Relaxed surfaces of OsAu4Pd11Sn16 (C2/m)

Miller indices refer to the conventional cell with roughly a = 14.3 Å, b = 8.3 Å, c = 11.1 Å, beta = 90.1°. A slab's termination, or an adsorbate's site, needn't be the most stable one. Unless it was free, the lattice is the bulk crystal's, which may come from another functional.

A (110) slab (8 Au, 2 Os, 22 Pd and 32 Sn atoms), relaxed in r2SCAN with the first 24 atoms held:
64
Lattice="8.2951 0 0 0.0242 11.0885 0 0 0 27.6205" pbc="T T F"
Os 0 0 12.003
Au 4.148 0 12.003
Au 0.041 2.831 12.023
Pd 4.149 2.761 11.968
Pd 0.012 5.544 12.003
Pd 4.16 5.544 12.003
Pd 4.171 8.327 12.038
Au 8.279 8.257 11.983
Sn 2.16 4.19 13.245
Sn 6.169 4.193 13.235
Sn 2.041 9.701 13.17
Sn 6.289 9.755 13.236
Sn 8.243 1.338 14.375
Sn 4.204 1.497 14.43
Sn 4.15 6.913 14.391
Sn 0.015 6.9 14.468
Au 2.073 0.005 15.596
Pd 6.22 0.005 15.596
Pd 2.046 2.766 15.609
Pd 6.276 2.792 15.624
Pd 2.085 5.549 15.596
Pd 6.232 5.549 15.596
Pd 2.123 8.332 15.583
Pd 6.189 8.305 15.567
Sn 0.051 1.518 7.335
Sn 4.09 1.594 7.348
Sn 8.296 6.893 7.536
Sn 4.154 7.069 7.536
Au 6.158 0.008 8.359
Pd 2.119 0.056 8.408
Pd 6.241 2.752 8.536
Pd 2.133 5.577 8.519
Pd 6.166 5.575 8.499
Pd 1.997 8.334 8.544
Pd 2.05 2.803 8.573
Pd 6.309 8.349 8.575
Sn 8.28 4.232 9.516
Sn 4.112 9.661 9.523
Sn 4.164 4.145 9.593
Sn 0.061 9.879 9.581
Sn 2.03 1.311 10.79
Sn 2.151 6.897 10.845
Sn 6.161 6.88 10.834
Sn 6.282 1.383 10.861
Sn 4.154 4.146 16.668
Sn 0.019 4.207 16.728
Sn 8.26 9.569 16.724
Sn 4.219 9.74 16.782
Sn 6.178 1.383 17.98
Sn 6.325 6.929 17.993
Sn 2.035 6.957 17.985
Sn 2.159 1.439 18.063
Pd 8.29 2.818 18.999
Pd 4.158 5.477 18.985
Au 0.011 0.079 19.1
Pd 0.051 5.575 19.073
Os 4.193 11.024 19.088
Au 4.191 8.195 19.162
Pd 0.029 8.4 19.18
Au 4.215 2.721 19.328
Sn 2.046 4.204 20.162
Sn 6.304 4.285 20.171
Sn 2.158 9.818 20.201
Sn 6.213 9.817 20.232

A (100) slab (8 Au, 2 Os, 22 Pd and 32 Sn atoms), relaxed in r2SCAN with the first 24 atoms held:
64
Lattice="8.2976 0 0 0 11.0885 0 0 0 27.6477" pbc="T T F"
Au 2.074 0.045 12.015
Au 6.223 0.045 12.015
Pd 2.102 2.806 11.993
Pd 6.195 2.806 11.993
Pd 2.074 5.589 12.015
Pd 6.223 5.589 12.015
Pd 2.047 8.373 12.036
Pd 6.251 8.373 12.036
Sn 4.149 6.948 13.123
Sn 0 6.959 13.198
Sn 4.149 1.437 13.273
Sn 0 1.542 13.275
Sn 2.014 4.243 14.373
Sn 6.283 4.243 14.373
Sn 2.067 9.805 14.467
Sn 6.23 9.805 14.467
Pd 0 8.355 15.549
Pd 0 0.054 15.606
Os 4.149 0.054 15.606
Au 4.149 2.886 15.646
Pd 0 5.599 15.606
Pd 4.149 5.599 15.606
Au 4.149 8.311 15.566
Pd 0 2.842 15.663
Sn 2.127 4.285 7.425
Sn 6.17 4.285 7.425
Sn 2.088 9.877 7.506
Sn 6.209 9.877 7.506
Au 0 2.76 8.31
Au 0 8.22 8.36
Pd 4.149 8.382 8.409
Os 0 11.072 8.497
Pd 4.149 0.069 8.585
Pd 4.149 2.862 8.588
Pd 0 5.508 8.62
Pd 4.149 5.599 8.554
Sn 2.063 1.448 9.54
Sn 6.234 1.448 9.54
Sn 2.13 6.967 9.621
Sn 6.168 6.967 9.621
Sn 4.149 9.615 10.806
Sn 0 9.73 10.77
Sn 0 4.17 10.943
Sn 4.149 4.22 10.89
Sn 2.071 1.379 16.718
Sn 6.227 1.379 16.718
Sn 2.015 6.946 16.766
Sn 6.282 6.946 16.766
Sn 0 4.209 18.034
Sn 0 9.732 17.987
Sn 4.149 9.905 18.006
Sn 4.149 4.293 18.11
Pd 2.099 2.815 19.023
Pd 6.198 2.815 19.023
Pd 2.13 8.412 19.049
Pd 6.167 8.412 19.049
Pd 2.025 5.636 19.1
Pd 6.272 5.636 19.1
Au 2.008 0.084 19.266
Au 6.29 0.084 19.266
Sn 4.149 6.985 20.053
Sn 0 7.12 20.059
Sn 4.149 1.659 20.351
Sn 0 1.773 20.355

A (201) slab (8 Au, 2 Os, 22 Pd and 32 Sn atoms), relaxed in r2SCAN with the first 28 atoms held:
64
Lattice="8.2976 0 0 4.1488 13.1966 0 0 0 26.4512" pbc="T T F"
Sn 4.149 6.785 11.354
Sn 8.298 6.872 11.412
Sn 2.014 0.29 11.453
Sn 6.283 0.29 11.453
Pd 2.047 5.027 11.741
Pd 6.251 5.027 11.741
Pd 4.149 11.61 11.773
Au 8.298 11.656 11.782
Sn 4.149 3.24 11.877
Sn 8.298 3.208 11.946
Sn 6.216 9.804 11.891
Sn 10.379 9.804 11.891
Pd 4.149 0.756 13.226
Pd 8.298 0.756 13.226
Au 6.223 7.355 13.226
Au 10.372 7.355 13.226
Sn 4.149 11.501 14.505
Sn 2.067 4.905 14.56
Sn 6.23 4.905 14.56
Sn 8.298 11.469 14.575
Au 4.149 3.054 14.669
Pd 8.298 3.1 14.678
Pd 6.195 9.683 14.71
Pd 10.4 9.683 14.71
Sn 2.014 1.223 14.998
Sn 6.283 1.223 14.998
Sn 4.149 7.837 15.039
Sn 8.298 7.925 15.097
Pd 4.144 4.466 7.488
Au 6.098 11.105 7.484
Sn 8.292 1.905 8.53
Sn 6.261 8.674 8.523
Sn 4.134 2.136 8.57
Au 8.296 6.76 8.623
Pd 4.161 6.978 8.701
Sn 10.365 8.673 8.658
Pd 2.174 0.312 8.776
Pd 6.078 0.294 8.786
Sn 8.389 11.614 8.912
Sn 2.13 5.134 8.995
Sn 6.163 5.133 9.001
Sn 4.008 11.851 9.066
Pd 2.012 2.705 10.196
Pd 6.282 2.702 10.186
Pd 4.171 9.339 10.175
Os 8.304 9.28 10.206
Pd 6.258 12.038 16.227
Pd 10.325 12.036 16.243
Pd 8.334 5.347 16.257
Os 4.139 5.414 16.265
Pd 4.147 10.306 16.891
Sn 8.162 2.856 17.4
Sn 4.229 3.063 17.527
Sn 6.567 9.643 17.601
Sn 10.025 9.636 17.577
Pd 2.17 1.197 17.693
Pd 6.09 1.21 17.694
Sn 6.242 5.952 17.779
Pd 8.3 7.682 17.758
Au 4.189 7.807 17.868
Sn 2.095 6.001 17.953
Sn 8.276 12.488 17.982
Sn 4.142 12.8 17.963
Au 1.953 3.585 19.011

A (11-1) slab (8 Au, 2 Os, 22 Pd and 32 Sn atoms), relaxed in r2SCAN with the first 28 atoms held:
64
Lattice="8.2951 0 0 -4.1259 13.2205 0 0 0 26.4329" pbc="T T F"
Sn 0.054 6.488 11.427
Sn -2.141 12.941 11.438
Sn 2.145 12.944 11.448
Sn 4.093 6.325 11.467
Au 4.105 1.525 11.725
Pd -0.004 1.614 11.733
Pd -2.104 8.194 11.727
Pd 2.126 8.225 11.725
Sn 6.162 3.383 11.937
Sn 0.004 10.001 11.884
Sn 2.115 3.463 11.963
Sn 4.164 10.032 11.956
Pd 2.07 5.869 13.216
Au 6.218 5.869 13.216
Pd 0.007 12.479 13.216
Pd 4.155 12.479 13.216
Sn -0.024 1.706 14.477
Sn 4.136 1.737 14.549
Sn 2.025 8.275 14.47
Sn -2.022 8.355 14.496
Pd 2.015 3.513 14.708
Pd 6.244 3.544 14.706
Pd 4.144 10.124 14.7
Au 0.036 10.213 14.708
Sn 4.086 5.25 15.006
Sn 0.047 5.413 14.966
Sn -2.131 12.014 14.985
Sn 2.155 12.018 14.995
Au 1.952 2.041 7.394
Sn 2.108 4.474 8.392
Sn 0.014 10.961 8.468
Sn 4.153 11.317 8.465
Sn 6.164 4.543 8.592
Au 4.062 6.351 8.64
Pd -1.932 12.888 8.735
Pd 1.927 12.909 8.743
Pd 0.014 6.188 8.752
Sn 1.715 8.191 8.826
Sn 4.228 1.579 8.891
Sn -1.738 8.122 8.908
Sn -0.12 1.268 8.992
Pd 4.145 8.849 9.561
Au 0.031 3.842 10.18
Os 4.13 3.919 10.173
Pd -2.019 10.554 10.209
Pd 2.049 10.572 10.237
Pd 1.998 1.223 16.221
Pd 6.273 1.244 16.239
Au 4.081 7.798 16.219
Os 0.012 7.809 16.261
Pd -2.132 9.493 16.948
Sn 6.182 3.676 17.421
Sn 2.145 3.614 17.453
Sn 0.292 10.145 17.629
Sn 3.922 10.517 17.573
Pd 4.119 5.499 17.707
Pd -1.912 12.104 17.67
Pd 1.918 12.145 17.691
Au 0.073 5.289 17.758
Sn 0.009 0.49 17.934
Sn 4.108 0.742 17.884
Sn -2.014 7.08 18.034
Sn 2.016 7.297 17.969
Pd 4.18 3.058 18.983
